Relaxed structures from a DFT study of the Si vacancy on Si-terminated MnP-type RhSi(011)

They can include metastable forms and reference structures, such as a clean host or a free molecule. Learned potentials proposed many of the starting structures, and made any amorphous part.

A slab (Rh56Si55), relaxed in r2SCAN with the first 48 atoms held:
111
Lattice="11.0889 -7.0875 0 11.0889 7.0875 0 0 0 24" pbc="T T F"
Rh 5.533 -3.215 6.5
Rh 11.077 -3.215 6.5
Rh 16.622 -3.215 6.5
Rh 2.784 0.329 6.5
Rh 8.328 0.329 6.5
Rh 13.873 0.329 6.5
Rh 19.417 0.329 6.5
Rh 11.077 3.872 6.5
Si 12.842 -4.704 7.221
Si 6.564 -1.16 7.221
Si 12.108 -1.16 7.221
Si 17.652 -1.16 7.221
Si 7.298 2.383 7.221
Si 12.842 2.383 7.221
Si 18.387 2.383 7.221
Si 12.108 5.927 7.221
Si 9.336 -3.378 8.295
Si 14.88 -3.378 8.295
Si 4.526 0.166 8.295
Si 10.07 0.166 8.295
Si 15.614 0.166 8.295
Si 21.159 0.166 8.295
Si 9.336 3.71 8.295
Si 14.88 3.71 8.295
Rh 11.1 -4.867 9.017
Rh 2.761 -1.323 9.017
Rh 8.305 -1.323 9.017
Rh 13.85 -1.323 9.017
Rh 19.394 -1.323 9.017
Rh 5.556 2.221 9.017
Rh 11.1 2.221 9.017
Rh 16.645 2.221 9.017
Rh 5.533 -1.868 9.281
Rh 11.077 -1.868 9.281
Rh 16.622 -1.868 9.281
Rh 2.784 1.676 9.281
Rh 8.328 1.676 9.281
Rh 13.873 1.676 9.281
Rh 19.417 1.676 9.281
Rh 11.077 5.219 9.281
Si 7.298 -3.357 10.002
Si 12.842 -3.357 10.002
Si 1.019 0.186 10.002
Si 6.564 0.186 10.002
Si 12.108 0.186 10.002
Si 17.652 0.186 10.002
Si 7.298 3.73 10.002
Si 12.842 3.73 10.002
Si 10.072 -5.541 11.113
Si 3.792 -1.992 11.106
Si 9.335 -2.003 11.107
Si 14.877 -1.995 11.116
Si 4.515 1.546 11.111
Si 10.054 1.545 11.101
Si 15.614 1.541 11.103
Si 9.342 5.094 11.11
Rh 5.553 -3.49 11.822
Rh 11.101 -3.503 11.818
Rh 16.641 -3.496 11.828
Rh 2.759 0.041 11.843
Rh 8.3 0.049 11.828
Rh 13.846 0.058 11.845
Rh 19.397 0.053 11.826
Rh 11.1 3.588 11.826
Rh 8.331 -4.025 12.023
Rh 13.872 -4.029 12.019
Rh 5.525 -0.484 12.023
Rh 11.062 -0.511 12.014
Rh 16.609 -0.485 12.015
Rh 8.33 3.062 12.03
Rh 13.88 3.058 11.991
Rh 11.079 6.595 12.026
Si 12.115 1.566 12.728
Si 12.1 -5.516 12.803
Si 7.285 -1.978 12.783
Si 12.854 -1.954 12.842
Si 18.378 -1.969 12.774
Si 6.559 1.566 12.79
Si 17.657 1.569 12.765
Si 12.845 5.09 12.812
Si 9.411 -0.527 13.949
Si 15.537 -4.056 13.957
Si 10.021 -4.045 13.967
Si 3.842 -0.512 13.975
Si 20.504 -0.509 13.972
Si 10.031 2.996 13.968
Si 15.537 3.05 13.95
Si 14.849 -0.543 14.053
Rh 13.818 1.553 14.431
Rh 11.154 -2.082 14.475
Rh 16.718 -1.992 14.545
Rh 19.326 1.554 14.545
Rh 5.609 -1.992 14.558
Rh 2.672 1.538 14.566
Rh 8.221 1.541 14.55
Rh 11.175 5.065 14.566
Rh 11.094 1.038 14.698
Rh 11.063 -6.069 14.836
Rh 13.928 -2.591 14.793
Rh 8.316 -2.545 14.807
Rh 5.51 1.003 14.818
Rh 16.599 0.994 14.756
Rh 8.344 4.527 14.78
Rh 13.873 4.545 14.874
Si 6.55 -4.045 15.29
Si 1.728 -0.488 15.312
Si 7.29 -0.492 15.289
Si 18.389 -0.49 15.269
Si 6.558 3.062 15.3
Si 12.12 -3.997 15.404
Si 12.151 3.002 15.365

A slab (Rh56Si55), relaxed in r2SCAN with the first 48 atoms held:
111
Lattice="11.0889 -7.0875 0 11.0889 7.0875 0 0 0 24" pbc="T T F"
Rh 5.533 -3.215 6.5
Rh 11.077 -3.215 6.5
Rh 16.622 -3.215 6.5
Rh 2.784 0.329 6.5
Rh 8.328 0.329 6.5
Rh 13.873 0.329 6.5
Rh 19.417 0.329 6.5
Rh 11.077 3.872 6.5
Si 12.842 -4.704 7.221
Si 6.564 -1.16 7.221
Si 12.108 -1.16 7.221
Si 17.652 -1.16 7.221
Si 7.298 2.383 7.221
Si 12.842 2.383 7.221
Si 18.387 2.383 7.221
Si 12.108 5.927 7.221
Si 9.336 -3.378 8.295
Si 14.88 -3.378 8.295
Si 4.526 0.166 8.295
Si 10.07 0.166 8.295
Si 15.614 0.166 8.295
Si 21.159 0.166 8.295
Si 9.336 3.71 8.295
Si 14.88 3.71 8.295
Rh 11.1 -4.867 9.017
Rh 2.761 -1.323 9.017
Rh 8.305 -1.323 9.017
Rh 13.85 -1.323 9.017
Rh 19.394 -1.323 9.017
Rh 5.556 2.221 9.017
Rh 11.1 2.221 9.017
Rh 16.645 2.221 9.017
Rh 5.533 -1.868 9.281
Rh 11.077 -1.868 9.281
Rh 16.622 -1.868 9.281
Rh 2.784 1.676 9.281
Rh 8.328 1.676 9.281
Rh 13.873 1.676 9.281
Rh 19.417 1.676 9.281
Rh 11.077 5.219 9.281
Si 7.298 -3.357 10.002
Si 12.842 -3.357 10.002
Si 1.019 0.186 10.002
Si 6.564 0.186 10.002
Si 12.108 0.186 10.002
Si 17.652 0.186 10.002
Si 7.298 3.73 10.002
Si 12.842 3.73 10.002
Si 10.062 -5.54 11.113
Si 3.791 -1.988 11.105
Si 9.321 -2.001 11.111
Si 14.868 -1.974 11.148
Si 15.589 1.533 11.132
Si 4.52 1.55 11.111
Si 10.05 1.563 11.107
Si 9.34 5.101 11.115
Rh 5.547 -3.496 11.802
Rh 11.089 -3.492 11.827
Rh 16.637 -3.485 11.828
Rh 2.765 0.053 11.838
Rh 8.287 0.053 11.827
Rh 13.784 0.071 11.806
Rh 19.396 0.054 11.844
Rh 11.095 3.602 11.843
Rh 16.599 -0.502 11.938
Rh 8.313 -4.03 12.02
Rh 13.87 -4.02 12.039
Rh 5.526 -0.486 12.021
Rh 11.031 -0.474 12.003
Rh 8.325 3.067 12.028
Rh 13.875 3.059 12.004
Rh 11.082 6.606 12.027
Si 12.804 -1.941 12.733
Si 12.099 -5.518 12.8
Si 7.285 -1.976 12.796
Si 18.372 -1.966 12.78
Si 17.606 1.537 12.781
Si 6.567 1.565 12.799
Si 12.103 1.568 12.77
Si 12.85 5.116 12.805
Si 15.56 -4.069 13.929
Si 15.549 3.103 13.908
Si 10.004 -4.029 13.971
Si 3.863 -0.486 13.98
Si 9.378 -0.48 13.973
Si 20.503 -0.478 13.989
Si 10.017 3.057 13.984
Rh 11.164 -1.96 14.52
Rh 16.709 -2.012 14.514
Rh 13.782 1.615 14.493
Rh 19.302 1.572 14.53
Rh 5.628 -1.963 14.592
Rh 2.701 1.56 14.563
Rh 8.238 1.586 14.587
Rh 11.184 5.115 14.581
Rh 13.898 -2.534 14.684
Rh 11.077 -6.044 14.846
Rh 8.326 -2.534 14.82
Rh 5.528 1.046 14.844
Rh 11.089 1.004 14.799
Rh 16.545 1.084 14.822
Rh 8.342 4.58 14.817
Rh 13.89 4.579 14.844
Si 12.972 -0.458 15.035
Si 18.328 -0.45 15.232
Si 6.55 -4.032 15.306
Si 12.153 -3.956 15.272
Si 1.759 -0.456 15.333
Si 7.301 -0.461 15.32
Si 12.141 3.046 15.321
Si 6.571 3.114 15.305
